Relaxed structures from a DFT study of these cases:
- the Zn-O pair (Zn on Cu's site and interstitial O) in Cu (Fm-3m); 108-site supercell
- Zn on Cu's site in Cu (Fm-3m); 108-site supercell
- interstitial O in Cu (Fm-3m); 108-site supercell

They can include metastable forms, forms that only their symmetry keeps from distorting, and reference structures, such as a clean host or a free molecule. Many lattices were held, and may come from another functional. Learned potentials proposed many of the starting structures, and made any amorphous part.

A supercell with Zn in place of Cu and interstitial O (107 Cu, 1 O and 1 Zn atoms), relaxed in r2SCAN:
109
Lattice="0 0 10.7158 10.7158 0 0 0 10.7158 0" pbc="T T T"
O 7.144 0 1.74
Cu 1.786 0 1.785
Cu 5.168 0 1.807
Cu 9.12 0 1.807
Cu 0.031 1.818 1.787
Cu 3.541 1.818 1.787
Cu 7.144 1.976 1.807
Cu 1.786 3.587 1.785
Cu 5.326 3.603 1.787
Cu 8.962 3.603 1.787
Cu 0.015 5.358 1.785
Cu 3.557 5.358 1.785
Cu 7.144 5.358 1.785
Cu 1.786 7.129 1.785
Cu 5.326 7.113 1.787
Cu 8.962 7.113 1.787
Cu 7.144 8.74 1.807
Cu 0.031 8.898 1.787
Cu 3.541 8.898 1.787
Cu 0.036 0 3.606
Cu 3.536 0 3.606
Cu 1.786 1.802 3.584
Cu 5.331 1.813 3.597
Cu 8.956 1.813 3.597
Cu 0.014 3.585 3.581
Cu 3.558 3.585 3.581
Cu 7.144 3.608 3.606
Cu 1.786 5.358 3.579
Cu 5.342 5.358 3.584
Cu 8.946 5.358 3.584
Cu 0.014 7.13 3.581
Cu 3.558 7.13 3.581
Cu 7.144 7.108 3.606
Cu 1.786 8.914 3.584
Cu 5.331 8.903 3.597
Cu 8.956 8.903 3.597
Cu 7.144 0 3.735
Cu 1.786 0 5.37
Cu 5.329 0 5.38
Cu 8.958 0 5.38
Cu 0.014 1.799 5.367
Cu 3.558 1.799 5.367
Cu 7.144 1.814 5.38
Cu 1.786 3.582 5.365
Cu 5.345 3.586 5.367
Cu 8.943 3.586 5.367
Cu 0.01 5.358 5.365
Cu 3.562 5.358 5.365
Cu 7.144 5.358 5.37
Cu 1.786 7.134 5.365
Cu 5.345 7.13 5.367
Cu 8.943 7.13 5.367
Cu 0.014 8.917 5.367
Cu 3.558 8.917 5.367
Cu 7.144 8.901 5.38
Cu 0.018 0 7.134
Cu 3.554 0 7.134
Cu 7.144 0 7.135
Cu 1.786 1.796 7.14
Cu 5.343 1.801 7.137
Cu 8.945 1.801 7.137
Cu 0.01 3.582 7.142
Cu 3.562 3.582 7.142
Cu 7.144 3.59 7.134
Cu 1.786 5.358 7.143
Cu 5.348 5.358 7.14
Cu 8.94 5.358 7.14
Cu 0.01 7.134 7.142
Cu 3.562 7.134 7.142
Cu 7.144 7.125 7.134
Cu 1.786 8.92 7.14
Cu 5.343 8.915 7.137
Cu 8.945 8.915 7.137
Cu 1.786 0 8.913
Cu 5.304 0 8.886
Cu 8.984 0 8.886
Cu 0.017 1.801 8.914
Cu 3.555 1.801 8.914
Cu 7.144 1.84 8.886
Cu 1.786 3.582 8.92
Cu 5.343 3.589 8.914
Cu 8.944 3.589 8.914
Cu 0.01 5.358 8.92
Cu 3.562 5.358 8.92
Cu 7.144 5.358 8.913
Cu 1.786 7.134 8.92
Cu 5.343 7.127 8.914
Cu 8.944 7.127 8.914
Cu 0.017 8.915 8.914
Cu 3.555 8.915 8.914
Cu 7.144 8.876 8.886
Zn 7.144 0 10.473
Cu 0.029 0 10.688
Cu 3.543 0 10.688
Cu 1.786 1.799 10.703
Cu 5.324 1.82 10.69
Cu 8.964 1.82 10.69
Cu 0.016 3.588 10.705
Cu 3.556 3.588 10.705
Cu 7.144 3.601 10.688
Cu 1.786 5.358 10.706
Cu 5.345 5.358 10.703
Cu 8.943 5.358 10.703
Cu 0.016 7.128 10.705
Cu 3.556 7.128 10.705
Cu 7.144 7.115 10.688
Cu 1.786 8.917 10.703
Cu 5.324 8.896 10.69
Cu 8.964 8.896 10.69

A supercell with Zn in place of Cu and interstitial O (107 Cu, 1 O and 1 Zn atoms), relaxed in r2SCAN:
109
Lattice="0 0 10.7158 10.7158 0 0 0 10.7158 0" pbc="T T T"
Cu 1.818 0.032 1.786
Cu 5.323 0.027 1.798
Cu 8.944 0.177 1.8
Cu 0.033 1.819 1.788
Cu 3.571 1.802 1.787
Cu 7.117 1.821 1.798
Cu 1.8 3.574 1.787
Cu 5.342 3.573 1.787
Cu 8.931 3.576 1.788
Cu 0.031 5.328 1.786
Cu 3.57 5.344 1.787
Cu 7.112 5.326 1.786
Cu 8.927 6.954 1.783
Cu 1.816 7.113 1.786
Cu 5.325 7.111 1.788
Cu 0.19 8.932 1.783
Cu 3.567 8.928 1.788
Cu 6.967 8.916 1.8
O 8.941 8.918 1.798
Cu 0.028 0.025 3.6
Cu 3.569 0.014 3.588
Cu 7.119 0.025 3.601
Cu 1.798 1.8 3.583
Cu 5.343 1.801 3.584
Cu 8.932 1.819 3.605
Cu 0.014 3.575 3.586
Cu 3.57 3.574 3.581
Cu 7.129 3.575 3.588
Cu 1.797 5.347 3.582
Cu 5.344 5.346 3.583
Cu 8.929 5.328 3.603
Cu 0.024 7.12 3.596
Cu 3.569 7.13 3.586
Cu 7.119 7.116 3.6
Cu 1.816 8.93 3.603
Cu 5.325 8.928 3.605
Cu 8.927 8.932 3.761
Cu 1.797 0.011 5.369
Cu 5.343 0.012 5.37
Cu 8.93 0.032 5.39
Cu 0.011 1.8 5.37
Cu 3.57 1.796 5.366
Cu 7.132 1.801 5.37
Cu 1.793 3.574 5.365
Cu 5.347 3.574 5.366
Cu 8.93 3.574 5.372
Cu 0.01 5.347 5.368
Cu 7.132 5.347 5.369
Cu 3.57 5.35 5.365
Cu 1.797 7.134 5.368
Cu 5.344 7.133 5.37
Cu 8.929 7.113 5.388
Cu 0.031 8.93 5.388
Cu 3.57 8.929 5.372
Cu 7.112 8.929 5.39
Cu 0.016 0.014 7.141
Cu 3.567 0.009 7.139
Cu 7.13 0.014 7.142
Cu 1.794 1.796 7.142
Cu 5.347 1.797 7.142
Cu 8.931 1.802 7.143
Cu 0.009 3.574 7.142
Cu 3.57 3.574 7.142
Cu 7.135 3.577 7.139
Cu 8.93 5.344 7.142
Cu 1.793 5.35 7.142
Cu 5.347 5.35 7.142
Cu 0.014 7.13 7.141
Cu 3.57 7.135 7.142
Cu 7.129 7.128 7.141
Cu 1.8 8.929 7.142
Cu 5.342 8.929 7.143
Cu 8.931 8.928 7.139
Cu 1.798 0.012 8.915
Cu 5.335 0.011 8.907
Cu 8.942 0.027 8.894
Cu 0.012 1.801 8.915
Cu 3.57 1.797 8.919
Cu 7.133 1.809 8.907
Cu 1.794 3.574 8.919
Cu 5.347 3.574 8.919
Cu 8.931 3.573 8.914
Cu 0.011 5.346 8.916
Cu 7.132 5.346 8.915
Cu 3.57 5.35 8.919
Cu 1.798 7.133 8.916
Cu 5.343 7.132 8.915
Cu 8.932 7.111 8.897
Cu 0.033 8.928 8.897
Cu 3.571 8.929 8.914
Cu 7.117 8.918 8.894
Cu 8.944 8.916 10.539
Cu 0.029 0.025 10.691
Cu 3.571 0.014 10.702
Zn 7.119 0.025 10.691
Cu 1.798 1.801 10.704
Cu 5.335 1.809 10.705
Cu 8.942 1.821 10.689
Cu 0.016 3.575 10.701
Cu 3.567 3.577 10.707
Cu 7.13 3.573 10.702
Cu 1.797 5.347 10.704
Cu 5.343 5.346 10.704
Cu 8.93 5.326 10.683
Cu 0.028 7.116 10.691
Cu 3.569 7.128 10.701
Cu 7.119 7.115 10.691
Cu 1.818 8.929 10.683
Cu 5.323 8.918 10.689

A supercell with Zn in place of Cu and interstitial O (107 Cu, 1 O and 1 Zn atoms), relaxed in r2SCAN:
109
Lattice="0 0 10.7158 10.7158 0 0 0 10.7158 0" pbc="T T T"
Zn 7.161 0 0.031
Cu 10.688 0 0.029
Cu 1.763 1.812 0.023
Cu 5.368 1.824 0.028
Cu 8.939 1.808 0.013
Cu 3.569 3.605 0.031
Cu 7.156 3.586 0.012
Cu 10.708 3.587 0.009
Cu 1.773 5.358 0.012
Cu 5.371 5.358 0.016
Cu 8.932 5.358 0.008
Cu 3.569 7.111 0.031
Cu 7.156 7.13 0.012
Cu 10.708 7.129 0.009
Cu 1.763 8.904 0.023
Cu 5.368 8.892 0.028
Cu 8.939 8.907 0.013
Cu 3.574 0 0.178
Cu 1.757 0 1.814
Cu 5.374 0 1.834
Cu 8.937 0 1.809
Cu 3.57 1.817 1.819
Cu 7.153 1.808 1.811
Cu 10.707 1.799 1.798
Cu 1.776 3.585 1.798
Cu 5.366 3.587 1.804
Cu 8.932 3.582 1.796
Cu 3.57 5.358 1.802
Cu 7.152 5.358 1.798
Cu 10.709 5.358 1.793
Cu 1.776 7.131 1.798
Cu 5.366 7.129 1.804
Cu 8.932 7.134 1.796
Cu 3.57 8.899 1.819
Cu 7.153 8.908 1.811
Cu 10.707 8.917 1.798
Cu 3.567 0 3.579
Cu 7.157 0 3.578
Cu 10.705 0 3.572
Cu 1.772 1.801 3.572
Cu 5.368 1.803 3.579
Cu 8.932 1.796 3.574
Cu 3.57 3.587 3.574
Cu 7.152 3.584 3.578
Cu 10.708 3.581 3.571
Cu 1.777 5.358 3.571
Cu 5.365 5.358 3.576
Cu 8.931 5.358 3.573
Cu 3.57 7.129 3.574
Cu 7.152 7.132 3.578
Cu 10.708 7.134 3.571
Cu 1.772 8.915 3.572
Cu 5.368 8.913 3.579
Cu 8.932 8.92 3.574
Cu 1.754 0 5.326
Cu 5.386 0 5.332
Cu 8.932 0 5.344
Cu 3.57 1.818 5.329
Cu 7.157 1.799 5.348
Cu 10.706 1.798 5.344
Cu 1.776 3.585 5.345
Cu 5.368 3.586 5.348
Cu 8.932 3.581 5.349
Cu 3.571 5.358 5.344
Cu 10.708 5.358 5.347
Cu 1.776 7.131 5.345
Cu 5.368 7.13 5.348
Cu 8.932 7.134 5.349
Cu 3.57 8.898 5.329
Cu 7.157 8.917 5.348
Cu 10.706 8.918 5.344
Cu 7.153 5.358 5.351
Cu 3.567 0 6.959
Cu 7.175 0 7.113
Cu 10.691 0 7.108
Cu 1.763 1.812 7.118
Cu 5.381 1.814 7.119
Cu 8.934 1.802 7.128
Cu 3.572 3.603 7.113
Cu 7.157 3.587 7.132
Cu 10.707 3.586 7.13
Cu 1.773 5.358 7.128
Cu 5.372 5.358 7.131
Cu 8.932 5.358 7.134
Cu 3.572 7.113 7.113
Cu 7.157 7.128 7.132
Cu 10.707 7.13 7.13
Cu 1.763 8.903 7.118
Cu 5.381 8.902 7.119
Cu 8.934 8.914 7.128
Cu 1.599 0 8.928
O 3.562 0 8.925
Cu 5.528 0 8.916
Cu 8.947 0 8.917
Cu 7.173 1.824 8.92
Cu 10.689 1.819 8.926
Cu 3.573 1.969 8.93
Cu 1.757 3.603 8.927
Cu 5.388 3.605 8.93
Cu 8.933 3.587 8.928
Cu 3.572 5.358 8.929
Cu 7.159 5.358 8.93
Cu 10.704 5.358 8.927
Cu 1.757 7.113 8.927
Cu 5.388 7.111 8.93
Cu 8.933 7.128 8.928
Cu 3.573 8.746 8.93
Cu 7.173 8.891 8.92
Cu 10.689 8.897 8.926
